Relaxed structures from a DFT study of Li on C's site in SiC (P63mc); 4H polytype, quasi-cubic (k) C site, Li relaxed off the site, like an interstitial beside a vacancy

They can include metastable forms, forms that only their symmetry keeps from distorting, and reference structures, such as a clean host or a free molecule. Many lattices were held, and may come from another functional.

A supercell with the defect (35 C, 1 Li and 36 Si atoms, charge -1), relaxed in r2SCAN:
72
Lattice="9.228 0 0 4.614 7.9917 0 0 0 10.0714" pbc="T T T"
Si 3.078 0.025 0.008
Si 6.147 0.024 0.008
Si 1.556 2.684 0.006
Si 4.614 2.699 0.01
Si 7.671 2.683 0.006
Si 9.227 5.326 0.002
Si 6.175 5.358 -0.001
Si 12.279 5.357 -0.001
Li 4.613 6.582 1.396
C 3.151 0.012 1.888
C 6.073 0.011 1.887
C 1.54 2.592 1.861
C 7.688 2.589 1.861
C 4.613 2.699 1.893
C 9.226 5.299 1.882
C 6.157 5.371 1.913
C 12.295 5.372 1.914
Si 9.225 1.183 2.294
Si 3.084 1.783 2.501
Si 6.142 1.781 2.501
Si 7.705 4.374 2.506
Si 10.749 4.374 2.506
Si 9.226 7.081 2.514
Si 4.612 4.445 2.554
Si 6.258 7.247 2.656
Si 12.195 7.246 2.656
C 9.226 1.677 4.359
C 3.085 1.757 4.404
C 6.14 1.757 4.404
C 4.612 4.439 4.437
C 7.694 4.403 4.402
C 10.757 4.403 4.401
C 9.226 7.079 4.408
C 6.196 7.073 4.513
C 12.257 7.072 4.513
Si 1.508 2.609 4.979
Si 7.717 2.609 4.98
Si 4.612 2.652 5.035
Si 9.226 5.301 5.023
Si 6.174 5.302 5.058
Si 12.278 5.302 5.058
Si 4.612 7.961 5.059
Si 7.715 7.98 5.063
Si 10.737 7.98 5.063
C 3.097 0.005 6.933
C 6.128 0.005 6.933
C 9.226 0.001 6.943
C 4.613 2.668 6.925
C 7.689 2.667 6.885
C 10.764 2.667 6.886
C 6.151 5.329 6.947
C 9.227 5.324 6.917
C 12.302 5.329 6.947
Si 1.554 0.904 7.522
Si 7.67 0.903 7.522
Si 9.227 3.542 7.537
Si 4.613 0.903 7.576
Si 3.069 3.555 7.551
Si 6.156 3.555 7.55
Si 4.612 6.235 7.58
Si 7.696 6.221 7.555
Si 10.758 6.221 7.555
C 1.597 0.949 9.374
C 7.629 0.948 9.374
C 3.084 3.591 9.442
C 6.144 3.591 9.443
C 9.227 3.556 9.435
C 7.701 6.238 9.448
C 10.752 6.238 9.448
C 4.613 0.919 9.462
C 4.613 6.299 9.491
Si 9.227 0.251 10.022

A supercell with the defect (127 C, 1 Li and 128 Si atoms, charge -1), relaxed in r2SCAN:
256
Lattice="12.304 0 0 6.152 10.6556 0 0 0 20.1428" pbc="T T T"
Si 3.085 0.023 0.001
Si 6.151 0.014 0.004
Si 9.216 0.024 0
Si 1.56 2.678 -0.002
Si 4.617 2.685 -0.001
Si 7.685 2.685 -0.001
Si 10.742 2.679 -0.001
Si 9.226 5.341 0.007
Si 15.381 5.343 0.006
Si 6.151 5.357 0.009
Si 7.714 8.027 0.001
Si 10.772 7.998 0.005
Si 13.834 7.999 0.005
Si 16.894 8.031 0
Li 6.154 9.278 1.409
C 3.18 0.01 1.886
C 6.151 -0.001 1.887
C 9.123 0.012 1.885
C 1.538 2.567 1.854
C 10.761 2.579 1.856
C 4.63 2.68 1.884
C 7.672 2.679 1.884
C 9.239 5.315 1.891
C 12.304 5.288 1.879
C 15.371 5.318 1.89
C 6.152 5.355 1.896
C 7.693 8.046 1.913
C 10.776 7.979 1.891
C 13.832 7.979 1.891
C 16.92 8.057 1.916
Si 12.289 1.188 2.291
Si 3.093 1.776 2.5
Si 6.152 1.777 2.515
Si 9.211 1.78 2.499
Si 13.82 4.349 2.5
Si 4.615 4.446 2.517
Si 7.692 4.446 2.516
Si 10.785 4.35 2.497
Si 9.232 7.103 2.524
Si 12.305 7.064 2.516
Si 15.379 7.109 2.525
Si 10.799 9.76 2.521
Si 13.808 9.76 2.521
Si 6.155 7.116 2.558
Si 7.814 9.908 2.655
Si 16.797 9.936 2.663
C 12.306 1.671 4.36
C 3.09 1.75 4.405
C 6.154 1.764 4.413
C 9.218 1.751 4.405
C 4.618 4.429 4.412
C 7.69 4.429 4.412
C 10.774 4.393 4.397
C 13.838 4.392 4.398
C 6.154 7.102 4.439
C 9.238 7.078 4.417
C 12.306 7.073 4.412
C 15.374 7.078 4.417
C 10.78 9.749 4.421
C 13.833 9.749 4.42
C 7.74 9.735 4.518
C 16.873 9.737 4.519
Si 1.512 2.595 4.985
Si 4.613 2.648 5.031
Si 7.693 2.648 5.031
Si 10.795 2.596 4.985
Si 3.063 5.294 5.024
Si 6.153 5.315 5.041
Si 9.243 5.294 5.024
Si 12.305 5.286 5.019
Si 10.773 7.97 5.035
Si 13.837 7.971 5.035
Si 12.305 10.643 5.041
Si 7.713 7.967 5.065
Si 16.898 7.966 5.065
Si 6.154 10.621 5.066
Si 9.256 10.641 5.074
Si 15.354 10.643 5.075
C 1.534 2.633 6.904
C 7.689 2.65 6.924
C 10.771 2.633 6.904
C 4.616 2.65 6.924
C 3.072 5.306 6.918
C 6.152 5.312 6.929
C 9.233 5.306 6.919
C 12.304 5.304 6.915
C 4.61 7.964 6.949
C 7.695 7.964 6.949
C 10.769 7.974 6.926
C 13.84 7.974 6.926
C 12.304 10.645 6.933
C 6.153 10.623 6.956
C 9.243 10.645 6.954
C 15.366 10.646 6.954
Si 3.066 3.528 7.54
Si 9.237 3.528 7.54
Si 12.304 3.523 7.535
Si 10.769 6.194 7.547
Si 13.838 6.194 7.546
Si 1.536 0.869 7.559
Si 4.618 0.879 7.566
Si 7.684 0.879 7.567
Si 10.767 0.869 7.559
Si 6.151 3.537 7.552
Si 4.609 6.191 7.56
Si 7.694 6.191 7.56
Si 6.152 8.853 7.57
Si 9.231 8.863 7.562
Si 12.303 8.865 7.555
Si 15.376 8.863 7.562
C 3.072 3.539 9.442
C 6.15 3.542 9.449
C 9.228 3.539 9.442
C 12.302 3.538 9.439
C 10.765 6.204 9.444
C 13.84 6.204 9.444
C 1.537 0.876 9.454
C 4.615 0.881 9.458
C 7.685 0.881 9.458
C 10.763 0.876 9.454
C 4.611 6.2 9.454
C 7.69 6.2 9.454
C 6.15 8.862 9.461
C 9.228 8.868 9.456
C 12.302 8.87 9.451
C 15.376 8.868 9.456
Si 1.536 2.655 10.066
Si 4.612 2.658 10.07
Si 7.69 2.658 10.07
Si 10.766 2.655 10.066
Si 3.073 5.316 10.068
Si 6.151 5.317 10.074
Si 9.229 5.316 10.068
Si 12.303 5.315 10.063
Si 4.612 7.979 10.075
Si 7.69 7.979 10.075
Si 10.766 7.981 10.07
Si 13.84 7.981 10.07
Si 6.151 10.645 10.072
Si 9.228 10.648 10.072
Si 12.303 10.649 10.075
Si 15.378 10.648 10.072
C 1.538 2.665 11.955
C 4.614 2.666 11.958
C 7.69 2.666 11.958
C 10.766 2.665 11.955
C 3.076 5.327 11.957
C 6.152 5.328 11.962
C 9.228 5.327 11.957
C 12.304 5.327 11.952
C 4.613 7.989 11.962
C 7.69 7.989 11.962
C 10.766 7.988 11.958
C 13.841 7.988 11.958
C 6.152 10.654 11.959
C 9.229 10.654 11.959
C 12.304 10.654 11.959
C 15.379 10.654 11.959
Si 3.077 1.779 12.585
Si 6.153 1.778 12.587
Si 9.228 1.779 12.585
Si 12.305 1.778 12.584
Si 4.615 4.443 12.59
Si 7.691 4.443 12.59
Si 10.767 4.443 12.585
Si 13.843 4.443 12.585
Si 6.153 7.106 12.593
Si 9.229 7.105 12.591
Si 12.305 7.103 12.588
Si 15.381 7.105 12.591
Si 7.691 9.769 12.588
Si 10.768 9.767 12.586
Si 13.841 9.767 12.586
Si 16.919 9.769 12.588
C 3.08 1.787 14.475
C 6.154 1.785 14.479
C 9.228 1.787 14.475
C 12.306 1.79 14.473
C 4.617 4.452 14.483
C 7.691 4.452 14.483
C 10.767 4.456 14.474
C 13.846 4.456 14.475
C 6.154 7.117 14.488
C 9.228 7.116 14.485
C 12.306 7.112 14.48
C 15.385 7.117 14.485
C 7.692 9.779 14.479
C 10.771 9.774 14.475
C 13.841 9.774 14.475
C 16.92 9.779 14.478
Si 3.083 0.008 15.094
Si 6.153 0.008 15.103
Si 9.223 0.008 15.094
Si 12.305 0.014 15.099
Si 4.616 2.674 15.105
Si 7.69 2.674 15.104
Si 10.766 2.681 15.094
Si 13.844 2.681 15.094
Si 6.153 5.341 15.111
Si 9.228 5.341 15.107
Si 12.305 5.338 15.105
Si 15.382 5.341 15.107
Si 7.689 8.007 15.113
Si 10.768 8.001 15.106
Si 13.842 8.001 15.106
Si 16.921 8.008 15.113
C 3.089 0.011 16.97
C 6.152 0.012 16.989
C 9.216 0.011 16.97
C 12.304 0.031 16.98
C 4.617 2.68 16.988
C 7.687 2.68 16.988
C 10.762 2.692 16.968
C 13.847 2.692 16.968
C 6.152 5.35 16.998
C 9.225 5.349 16.991
C 12.304 5.342 16.99
C 15.384 5.35 16.992
C 7.686 8.019 17.004
C 10.768 8.004 16.992
C 13.841 8.005 16.992
C 16.923 8.019 17.004
Si 1.56 0.917 17.583
Si 4.616 0.904 17.622
Si 7.686 0.904 17.621
Si 10.743 0.917 17.583
Si 3.079 3.572 17.621
Si 6.151 3.571 17.627
Si 9.223 3.572 17.62
Si 12.303 3.562 17.619
Si 4.614 6.241 17.632
Si 7.689 6.24 17.632
Si 10.766 6.228 17.627
Si 13.841 6.228 17.627
Si 6.152 8.925 17.644
Si 9.233 8.899 17.622
Si 12.303 8.893 17.626
Si 15.374 8.9 17.622
C 1.599 0.943 19.434
C 10.701 0.943 19.434
C 4.621 0.906 19.512
C 7.679 0.907 19.512
C 3.088 3.583 19.506
C 6.15 3.581 19.517
C 9.212 3.581 19.504
C 12.302 3.551 19.507
C 7.687 6.249 19.528
C 10.766 6.224 19.518
C 13.839 6.225 19.518
C 4.614 6.252 19.528
C 9.241 8.9 19.516
C 12.302 8.891 19.518
C 15.363 8.902 19.516
C 6.152 8.966 19.557
Si 12.304 0.255 20.085
Si 12.303 5.319 20.14

A supercell with the defect (35 C, 1 Li and 36 Si atoms, charge -1), relaxed in HSE06 with r2SCAN's correction to the forces for the k-mesh:
72
Lattice="9.2062 0 0 4.6031 7.9728 0 0 0 10.0483" pbc="T T T"
Si 3.068 0.018 0.005
Si 6.132 0.018 0.005
Si 1.55 2.671 0.004
Si 4.601 2.686 0.008
Si 7.652 2.669 0.003
Li 4.604 6.579 1.395
C 3.146 0.006 1.88
C 6.06 0.005 1.881
C 1.53 2.576 1.858
C 7.678 2.574 1.857
C 4.604 2.688 1.887
C 9.206 5.28 1.875
C 6.145 5.354 1.907
C 12.267 5.355 1.909
Si 9.208 1.205 2.289
Si 3.08 1.774 2.493
Si 6.132 1.772 2.493
Si 4.606 4.435 2.546
Si 7.69 4.362 2.498
Si 10.729 4.362 2.498
Si 9.208 7.06 2.505
Si 6.247 7.225 2.647
Si 12.17 7.225 2.648
C 9.212 1.674 4.334
C 3.085 1.754 4.391
C 6.133 1.753 4.391
C 4.609 4.43 4.424
C 7.684 4.394 4.389
C 10.74 4.394 4.388
C 9.212 7.063 4.395
C 6.19 7.057 4.501
C 12.235 7.056 4.501
Si 1.508 2.601 4.963
Si 4.606 2.644 5.021
Si 7.703 2.601 4.964
Si 6.164 5.287 5.044
Si 9.209 5.287 5.009
Si 12.254 5.287 5.044
Si 4.606 7.939 5.041
Si 7.702 7.96 5.048
Si 10.716 7.959 5.048
C 3.092 0 6.914
C 6.115 0 6.914
C 1.534 2.656 6.865
C 4.604 2.658 6.908
C 7.674 2.656 6.865
C 3.07 5.312 6.93
C 6.138 5.312 6.93
C 9.207 5.307 6.899
C 4.604 7.971 6.922
Si 1.55 0.895 7.499
Si 7.652 0.894 7.499
Si 3.061 3.539 7.532
Si 6.141 3.539 7.531
Si 9.204 3.527 7.516
Si 7.677 6.199 7.536
Si 10.732 6.199 7.536
Si 4.602 0.894 7.557
Si 4.601 6.215 7.562
C 1.59 0.938 9.347
C 7.605 0.937 9.348
C 4.598 0.907 9.438
C 9.201 3.538 9.41
C 3.072 3.574 9.42
C 6.125 3.574 9.42
C 7.679 6.214 9.424
C 10.722 6.213 9.424
C 4.598 6.281 9.47
Si 9.204 0.249 9.997
Si 6.157 5.341 10.047
Si 9.203 5.307 10.047
Si 12.25 5.34 10.047

A supercell with the defect (35 C, 1 Li and 36 Si atoms, charge -1), relaxed in PBEsol with r2SCAN's correction to the forces for the k-mesh:
72
Lattice="9.2371 0 0 4.6185 7.9995 0 0 0 10.0796" pbc="T T T"
Si 3.078 0.018 0.006
Si 6.153 0.018 0.006
Si 1.554 2.68 0.003
Si 4.616 2.694 0.008
Si 7.679 2.678 0.004
Li 4.619 6.58 1.394
C 3.155 0.007 1.885
C 6.082 0.005 1.886
C 1.53 2.585 1.867
C 7.711 2.581 1.868
C 4.62 2.696 1.893
C 9.237 5.297 1.881
C 6.167 5.37 1.913
C 12.308 5.37 1.915
Si 9.237 1.244 2.303
Si 3.091 1.78 2.501
Si 6.153 1.777 2.502
Si 7.715 4.378 2.506
Si 10.766 4.378 2.506
Si 9.238 7.083 2.513
Si 4.621 4.448 2.555
Si 6.263 7.248 2.65
Si 12.216 7.246 2.654
C 9.242 1.683 4.343
C 3.095 1.76 4.404
C 6.154 1.76 4.405
C 4.625 4.445 4.439
C 7.709 4.41 4.402
C 10.776 4.41 4.402
C 9.243 7.087 4.407
C 6.209 7.082 4.512
C 12.277 7.08 4.515
Si 1.514 2.612 4.978
Si 7.728 2.612 4.98
Si 4.621 2.654 5.037
Si 9.24 5.307 5.025
Si 6.185 5.306 5.06
Si 12.294 5.305 5.061
Si 4.621 7.965 5.055
Si 7.728 7.986 5.063
Si 10.751 7.987 5.064
C 3.103 0 6.936
C 6.136 0.001 6.936
C 1.539 2.665 6.885
C 4.619 2.666 6.929
C 7.7 2.665 6.886
C 9.238 5.325 6.92
C 4.619 7.998 6.942
C 3.08 5.33 6.952
C 6.158 5.33 6.952
Si 1.555 0.897 7.522
Si 7.678 0.897 7.523
Si 9.235 3.539 7.539
Si 4.617 0.897 7.582
Si 3.071 3.55 7.555
Si 6.162 3.55 7.555
Si 4.617 6.236 7.586
Si 7.703 6.22 7.558
Si 10.768 6.22 7.559
C 1.595 0.942 9.377
C 7.631 0.939 9.379
C 9.231 3.549 9.44
C 3.082 3.584 9.45
C 4.613 0.909 9.469
C 6.146 3.584 9.451
C 7.704 6.235 9.453
C 10.758 6.235 9.454
C 4.613 6.302 9.499
Si 9.237 0.249 10.037
Si 9.234 5.325 10.078
Si 6.178 5.358 10.077
Si 12.29 5.357 10.077
